Relaxed structures from a DFT study of the etch step *GaF3 + HCl(g) → *GaF3-Cl + H (on 1 O) (HCl splitting its H-Cl bond) on fluorinated β-Ga2O3(010), with 2.9 terminal F and 8.7 bridging F per nm²

They can include metastable forms, forms that only their symmetry keeps from distorting, and reference structures, such as a clean host or a free molecule. Many lattices were held, and may come from another functional. Learned potentials proposed many of the starting structures, and made any amorphous part.

A slab (1 Cl, 32 F, 48 Ga, 1 H and 56 O atoms), relaxed in r2SCAN+rVV10 with the first 48 atoms held:
138
Lattice="11.595 0 0 -2.9132 11.8541 0 0 0 25" pbc="T T F"
F 0.421 1.846 6.002
F 6.207 1.847 6.006
F 2.45 10.017 6.001
F 8.243 10.016 6
F 1.438 5.93 6.186
F 7.235 5.929 6.186
F 4.337 5.929 6.371
F 10.134 5.93 6.371
Ga 0.072 5.023 7.224
Ga 5.868 5.022 7.224
Ga 2.802 6.839 7.224
Ga 8.6 6.838 7.224
F 1.545 0.019 7.572
F 7.342 0.02 7.572
Ga 1.18 1.976 7.566
Ga 6.975 1.976 7.567
O 1.456 3.825 7.609
F 4.438 3.794 7.647
O 7.253 3.825 7.608
F 10.237 3.793 7.646
O 1.418 8.035 7.608
O 7.216 8.034 7.609
F -1.565 8.067 7.646
F 4.232 8.066 7.645
Ga 1.692 9.885 7.566
Ga 7.489 9.884 7.566
F 1.327 11.842 7.574
F 7.126 11.844 7.573
O 0.003 5.939 8.832
O 2.871 5.923 8.832
O 5.801 5.938 8.832
O 8.669 5.922 8.832
O 2.711 2.022 8.922
O 8.508 2.022 8.923
Ga 2.882 4.02 8.894
Ga 8.68 4.019 8.893
Ga -0.009 7.841 8.893
Ga 5.79 7.84 8.894
O 0.161 9.838 8.921
O 5.959 9.839 8.92
Ga 4.268 1.071 9.055
Ga 10.066 1.071 9.054
O 0.104 1.823 9.086
O 5.9 1.823 9.087
O 2.77 10.037 9.085
O 8.567 10.038 9.085
Ga -1.396 10.79 9.053
Ga 4.402 10.79 9.053
Ga 5.744 4.843 10.324
Ga -0.038 4.851 10.328
Ga 2.907 7.018 10.325
Ga 8.712 7.014 10.333
O 4.149 3.942 10.378
O 9.948 3.97 10.385
O -1.277 7.91 10.403
O 4.514 7.898 10.378
O 1.525 3.83 10.477
O 7.335 3.863 10.47
O 1.327 8.022 10.482
O 7.133 8.012 10.465
O 4.265 0.057 10.597
O 10.056 0.061 10.592
Ga 1.343 1.83 10.576
Ga 7.137 1.869 10.565
Ga 1.526 10.005 10.558
Ga 7.34 10.004 10.562
O -1.39 11.765 10.633
O 4.406 11.812 10.581
O 2.798 5.964 11.846
Ga 2.965 4.043 11.903
Ga 8.756 4.1 11.901
O 0.044 5.872 11.883
O 5.869 5.867 11.86
O 8.649 6.033 11.908
Ga -0.105 7.79 11.931
Ga 5.7 7.775 11.898
O 2.777 2.047 11.995
O 8.566 2.093 11.983
O 5.88 9.777 11.974
Ga 10.137 1.09 12.136
O 0.185 1.906 12.111
O 5.954 1.985 12.084
O 0.094 9.787 12.073
O 2.73 9.892 12.055
O 8.499 9.882 12.086
Ga 4.324 10.799 12.125
Ga 4.362 1.076 12.154
Ga -1.504 10.784 12.232
O 4.208 4.136 13.378
O 9.991 4.061 13.365
Ga 0.038 4.781 13.371
Ga 5.843 4.885 13.417
Ga 2.841 6.936 13.398
Ga 8.646 7.069 13.441
O 4.451 7.724 13.374
O 1.615 3.885 13.507
O 7.406 3.942 13.531
O -1.283 7.792 13.518
O 1.299 7.929 13.506
O 7.031 7.933 13.514
Ga 1.511 9.966 13.534
Ga 7.171 9.965 13.541
O 7.252 0.016 13.62
O 10.082 0.019 13.632
Ga 1.428 1.842 13.615
Ga 7.228 1.924 13.562
O 4.347 0.008 13.668
O -1.482 11.766 13.825
F 8.639 9.67 14.74
O 2.861 2.101 14.826
F -0.134 2.17 14.801
F 5.69 2.181 14.827
F 2.971 9.706 14.813
O 5.778 9.743 14.845
O 8.6 2.138 14.88
Ga 3.123 3.944 14.898
Ga 8.913 3.985 14.9
F -0.014 5.809 14.895
F 2.719 5.891 14.909
F 5.897 5.945 14.923
F 8.61 5.956 14.918
Ga -0.041 7.759 14.93
Ga 5.515 7.897 14.908
O 0.139 9.754 14.975
Ga 9.979 0.958 15.247
Ga 4.301 0.963 15.289
Ga 4.433 10.956 15.252
Ga -1.656 10.877 15.515
H 0.536 9.822 15.868
F 5.946 0.012 16.103
F 11.361 0.098 16.184
F 8.671 0.009 16.3
F 3.957 4.055 16.438
F 9.679 4.093 16.473
F 4.717 7.769 16.462
F 0.474 7.712 16.595
F -1.635 9.785 16.905
Cl 3.109 0.131 16.951

A slab (1 Cl, 32 F, 48 Ga, 1 H and 56 O atoms), relaxed in r2SCAN+rVV10 with the first 48 atoms held:
138
Lattice="11.595 0 0 -2.9132 11.8541 0 0 0 25" pbc="T T F"
F 0.421 1.846 6.002
F 6.207 1.847 6.006
F 2.45 10.017 6.001
F 8.243 10.016 6
F 1.438 5.93 6.186
F 7.235 5.929 6.186
F 4.337 5.929 6.371
F 10.134 5.93 6.371
Ga 0.072 5.023 7.224
Ga 5.868 5.022 7.224
Ga 2.802 6.839 7.224
Ga 8.6 6.838 7.224
F 1.545 0.019 7.572
F 7.342 0.02 7.572
Ga 1.18 1.976 7.566
Ga 6.975 1.976 7.567
O 1.456 3.825 7.609
F 4.438 3.794 7.647
O 7.253 3.825 7.608
F 10.237 3.793 7.646
O 1.418 8.035 7.608
O 7.216 8.034 7.609
F -1.565 8.067 7.646
F 4.232 8.066 7.645
Ga 1.692 9.885 7.566
Ga 7.489 9.884 7.566
F 1.327 11.842 7.574
F 7.126 11.844 7.573
O 0.003 5.939 8.832
O 2.871 5.923 8.832
O 5.801 5.938 8.832
O 8.669 5.922 8.832
O 2.711 2.022 8.922
O 8.508 2.022 8.923
Ga 2.882 4.02 8.894
Ga 8.68 4.019 8.893
Ga -0.009 7.841 8.893
Ga 5.79 7.84 8.894
O 0.161 9.838 8.921
O 5.959 9.839 8.92
Ga 4.268 1.071 9.055
Ga 10.066 1.071 9.054
O 0.104 1.823 9.086
O 5.9 1.823 9.087
O 2.77 10.037 9.085
O 8.567 10.038 9.085
Ga -1.396 10.79 9.053
Ga 4.402 10.79 9.053
Ga 5.76 4.847 10.328
Ga -0.032 4.852 10.332
Ga 2.906 7.019 10.319
Ga 8.708 7.003 10.341
O 4.162 3.95 10.378
O 9.954 3.97 10.385
O -1.283 7.893 10.388
O 4.513 7.904 10.373
O 1.541 3.844 10.475
O 7.34 3.852 10.48
O 1.33 8.012 10.476
O 7.132 8.013 10.474
O 4.262 0.06 10.595
O 10.062 0.063 10.598
Ga 1.336 1.857 10.57
Ga 7.139 1.861 10.57
Ga 1.526 9.998 10.566
Ga 7.335 10.005 10.57
O -1.396 11.798 10.597
O 4.409 11.8 10.595
Ga 2.989 4.064 11.901
Ga 8.784 4.088 11.911
O 0.074 5.869 11.881
O 5.861 5.873 11.876
O 2.818 5.976 11.852
O 8.606 6.003 11.904
Ga -0.124 7.785 11.93
Ga 5.698 7.786 11.887
O 2.783 2.08 12.002
O 8.581 2.092 12.002
O 0.081 9.779 11.995
O 5.886 9.778 12.006
Ga 4.361 1.079 12.143
Ga 10.152 1.084 12.148
O 0.164 1.969 12.096
O 5.965 1.967 12.093
O 2.7 9.89 12.087
O 8.502 9.88 12.094
Ga -1.493 10.779 12.146
Ga 4.302 10.776 12.139
O 4.438 7.766 13.345
O 4.232 4.099 13.384
O 10.02 4.11 13.394
Ga 0.057 4.873 13.427
Ga 5.857 4.877 13.422
Ga 2.809 7.001 13.372
O -1.307 7.729 13.436
Ga 8.643 7.014 13.461
O 1.259 7.946 13.532
O 1.45 0.01 13.645
O 7.259 0.01 13.639
Ga 1.439 1.915 13.583
Ga 7.236 1.919 13.579
O 1.618 3.911 13.552
O 7.406 3.912 13.561
O 7.05 7.94 13.558
Ga 1.413 9.937 13.57
Ga 7.218 9.937 13.581
O 1.413 11.844 13.639
O 7.198 11.843 13.643
F -0.116 2.143 14.836
F 5.681 2.131 14.844
F 2.988 9.72 14.811
F 8.749 9.727 14.819
O 2.863 2.103 14.882
O 8.658 2.103 14.878
Ga 3.147 3.951 14.903
Ga 8.945 3.955 14.918
F 0.082 5.916 14.946
F 2.802 5.913 14.861
F 8.53 5.889 14.923
F 5.843 5.972 14.931
Ga 5.485 7.903 14.875
O 5.8 9.734 14.917
O 0 9.752 14.869
Ga -0.206 7.888 15.013
Ga 4.246 0.894 15.256
Ga 10.051 0.907 15.256
Ga -1.397 10.928 15.251
Ga 4.407 10.957 15.252
F 11.58 -0.001 16.117
F 2.874 11.841 16.122
F 8.683 0.001 16.307
F -1.391 7.822 16.332
F 4.455 7.771 16.344
F -0.031 11.848 16.307
F 3.887 4.134 16.485
F 9.715 4.067 16.491
H 2.798 7.725 16.599
Cl 1.534 7.791 16.982

A slab (1 Cl, 32 F, 48 Ga, 1 H and 56 O atoms), relaxed in r2SCAN+rVV10 with the first 48 atoms held:
138
Lattice="11.595 0 0 -2.9132 11.8541 0 0 0 25" pbc="T T F"
F 0.421 1.846 6.002
F 6.207 1.847 6.006
F 2.45 10.017 6.001
F 8.243 10.016 6
F 1.438 5.93 6.186
F 7.235 5.929 6.186
F 4.337 5.929 6.371
F 10.134 5.93 6.371
Ga 0.072 5.023 7.224
Ga 5.868 5.022 7.224
Ga 2.802 6.839 7.224
Ga 8.6 6.838 7.224
F 1.545 0.019 7.572
F 7.342 0.02 7.572
Ga 1.18 1.976 7.566
Ga 6.975 1.976 7.567
O 1.456 3.825 7.609
F 4.438 3.794 7.647
O 7.253 3.825 7.608
F 10.237 3.793 7.646
O 1.418 8.035 7.608
O 7.216 8.034 7.609
F -1.565 8.067 7.646
F 4.232 8.066 7.645
Ga 1.692 9.885 7.566
Ga 7.489 9.884 7.566
F 1.327 11.842 7.574
F 7.126 11.844 7.573
O 0.003 5.939 8.832
O 2.871 5.923 8.832
O 5.801 5.938 8.832
O 8.669 5.922 8.832
O 2.711 2.022 8.922
O 8.508 2.022 8.923
Ga 2.882 4.02 8.894
Ga 8.68 4.019 8.893
Ga -0.009 7.841 8.893
Ga 5.79 7.84 8.894
O 0.161 9.838 8.921
O 5.959 9.839 8.92
Ga 4.268 1.071 9.055
Ga 10.066 1.071 9.054
O 0.104 1.823 9.086
O 5.9 1.823 9.087
O 2.77 10.037 9.085
O 8.567 10.038 9.085
Ga -1.396 10.79 9.053
Ga 4.402 10.79 9.053
Ga -0.033 4.849 10.33
Ga 5.763 4.848 10.329
Ga 2.908 7.014 10.326
Ga 8.707 7.006 10.337
O 4.161 3.956 10.378
O 9.956 3.965 10.382
O -1.284 7.896 10.385
O 4.514 7.901 10.379
O 1.543 3.847 10.477
O 7.34 3.85 10.479
O 1.331 8.012 10.476
O 7.13 8.012 10.475
O 4.263 0.06 10.596
O 10.063 0.062 10.597
Ga 1.34 1.858 10.57
Ga 7.138 1.858 10.571
Ga 1.531 9.999 10.569
Ga 7.332 10.003 10.568
O -1.393 11.798 10.596
O 4.407 11.798 10.596
Ga 2.992 4.07 11.902
Ga 8.783 4.081 11.907
O 0.074 5.869 11.877
O 5.865 5.873 11.875
O 2.819 5.983 11.869
O 8.611 5.997 11.893
Ga -0.118 7.783 11.918
Ga 5.692 7.786 11.899
O 2.786 2.082 12.001
O 8.583 2.086 12.001
O 0.086 9.776 12
O 5.886 9.777 12
Ga 4.362 1.078 12.146
Ga 10.159 1.086 12.145
O 0.169 1.974 12.095
O 5.966 1.967 12.095
O 2.703 9.887 12.092
O 8.503 9.882 12.092
Ga -1.49 10.775 12.144
Ga 4.306 10.776 12.144
O 4.237 4.097 13.382
O 10.027 4.102 13.385
Ga 0.063 4.867 13.42
Ga 5.863 4.871 13.419
Ga 2.822 7 13.402
Ga 8.634 7.008 13.444
O -1.32 7.737 13.417
O 4.453 7.758 13.376
O 1.26 7.941 13.54
O 1.455 0.012 13.64
O 7.255 0.01 13.644
Ga 1.445 1.917 13.58
Ga 7.242 1.917 13.581
O 1.624 3.913 13.555
O 7.417 3.91 13.553
O 7.056 7.942 13.558
Ga 1.421 9.935 13.577
Ga 7.221 9.941 13.577
O 1.413 11.841 13.642
O 7.208 11.848 13.641
F -0.11 2.141 14.837
F 5.687 2.133 14.842
F 2.983 9.712 14.827
F 8.761 9.727 14.823
O 2.869 2.102 14.879
O 8.663 2.106 14.884
Ga 3.162 3.951 14.907
Ga 8.957 3.955 14.913
F 0.066 5.922 14.935
F 2.804 5.906 14.887
F 5.87 5.946 14.923
F 8.555 5.893 14.916
Ga 5.516 7.902 14.909
O -0.001 9.749 14.88
O 5.805 9.75 14.887
Ga -0.226 7.889 14.969
Ga -1.395 10.941 15.248
Ga 4.253 0.897 15.258
Ga 10.053 0.904 15.257
Ga 4.41 10.946 15.256
F 11.585 0 16.122
F 2.873 11.844 16.123
F 8.685 0 16.31
F -0.03 11.85 16.309
F -1.361 7.794 16.355
F 4.669 7.78 16.449
F 3.91 4.095 16.489
F 9.743 4.089 16.48
Cl 1.478 7.724 17.023
H 0.281 7.638 17.513

A slab (1 Cl, 32 F, 48 Ga, 1 H and 56 O atoms), relaxed in r2SCAN+rVV10 with the first 48 atoms held:
138
Lattice="11.595 0 0 -2.9132 11.8541 0 0 0 25" pbc="T T F"
F 0.421 1.846 6.002
F 6.207 1.847 6.006
F 2.45 10.017 6.001
F 8.243 10.016 6
F 1.438 5.93 6.186
F 7.235 5.929 6.186
F 4.337 5.929 6.371
F 10.134 5.93 6.371
Ga 0.072 5.023 7.224
Ga 5.868 5.022 7.224
Ga 2.802 6.839 7.224
Ga 8.6 6.838 7.224
F 1.545 0.019 7.572
F 7.342 0.02 7.572
Ga 1.18 1.976 7.566
Ga 6.975 1.976 7.567
O 1.456 3.825 7.609
F 4.438 3.794 7.647
O 7.253 3.825 7.608
F 10.237 3.793 7.646
O 1.418 8.035 7.608
O 7.216 8.034 7.609
F -1.565 8.067 7.646
F 4.232 8.066 7.645
Ga 1.692 9.885 7.566
Ga 7.489 9.884 7.566
F 1.327 11.842 7.574
F 7.126 11.844 7.573
O 0.003 5.939 8.832
O 2.871 5.923 8.832
O 5.801 5.938 8.832
O 8.669 5.922 8.832
O 2.711 2.022 8.922
O 8.508 2.022 8.923
Ga 2.882 4.02 8.894
Ga 8.68 4.019 8.893
Ga -0.009 7.841 8.893
Ga 5.79 7.84 8.894
O 0.161 9.838 8.921
O 5.959 9.839 8.92
Ga 4.268 1.071 9.055
Ga 10.066 1.071 9.054
O 0.104 1.823 9.086
O 5.9 1.823 9.087
O 2.77 10.037 9.085
O 8.567 10.038 9.085
Ga -1.396 10.79 9.053
Ga 4.402 10.79 9.053
Ga -0.037 4.843 10.324
Ga 5.759 4.844 10.332
Ga 2.91 7.015 10.324
Ga 8.724 7.013 10.326
O 4.15 3.957 10.402
O 9.953 3.96 10.379
O -1.278 7.92 10.378
O 4.521 7.892 10.384
O 1.548 3.846 10.48
O 7.333 3.842 10.47
O 1.345 8.033 10.475
O 7.133 7.994 10.468
O 10.064 0.049 10.584
O 4.262 0.094 10.637
Ga 1.349 1.864 10.555
Ga 7.123 1.851 10.571
Ga 1.531 10.03 10.579
Ga 7.328 9.991 10.562
O -1.389 11.812 10.585
O 4.412 11.794 10.593
O 0.068 5.902 11.841
Ga 2.98 4.086 11.928
Ga 8.768 4.071 11.9
O 5.825 5.823 11.908
O 2.827 6.003 11.883
O 8.599 5.982 11.86
Ga -0.095 7.821 11.904
Ga 5.717 7.755 11.898
O 0.14 1.982 12.05
O 8.584 2.077 11.983
O 0.094 9.813 12.007
O 5.907 9.764 11.984
Ga 10.145 1.063 12.129
O 5.966 1.963 12.1
O 2.785 2.084 12.066
O 2.687 9.947 12.113
O 8.519 9.868 12.071
Ga -1.492 10.787 12.128
Ga 4.331 10.761 12.137
Ga 4.37 1.063 12.248
O 10.013 4.133 13.379
Ga 5.821 4.789 13.443
Ga 0.02 4.936 13.395
Ga 8.626 6.962 13.417
Ga 2.834 7.106 13.365
O -1.339 7.723 13.379
O 4.488 7.796 13.362
Ga 1.373 1.918 13.515
O 7.427 3.909 13.532
O 1.567 3.952 13.49
O 4.149 4.085 13.521
O 7.07 7.913 13.529
O 1.246 7.98 13.51
O 1.459 0.02 13.619
Ga 7.283 1.881 13.565
Ga 7.256 9.927 13.557
Ga 1.446 10.01 13.635
O 4.405 11.829 13.635
O 7.248 11.838 13.624
O 4.347 0.08 13.841
F 5.797 2.146 14.764
O 8.705 2.095 14.848
F -0.089 2.16 14.815
F 3.025 9.657 14.778
F 8.8 9.699 14.806
Ga 8.948 3.946 14.913
Ga 2.893 4.137 14.923
F 5.868 5.9 14.92
F 8.572 5.902 14.922
F 0.152 5.971 14.913
F 2.892 6.082 14.893
Ga -0.276 7.908 14.911
Ga 5.564 7.867 14.899
O 0.022 9.746 14.883
O 5.887 9.712 14.882
O 2.729 2.15 14.966
Ga -1.386 10.934 15.234
Ga 4.513 10.889 15.247
Ga 10.081 0.897 15.25
Ga 4.464 0.94 15.565
H 2.305 2.055 15.842
F 11.585 0.009 16.091
F 3.124 11.698 16.176
F 2.733 0.009 16.301
F 5.878 11.828 16.298
F -1.144 7.78 16.429
F 9.743 4.078 16.468
F 4.811 7.755 16.478
F 2.307 4.203 16.566
Cl 4.507 2.062 17.402
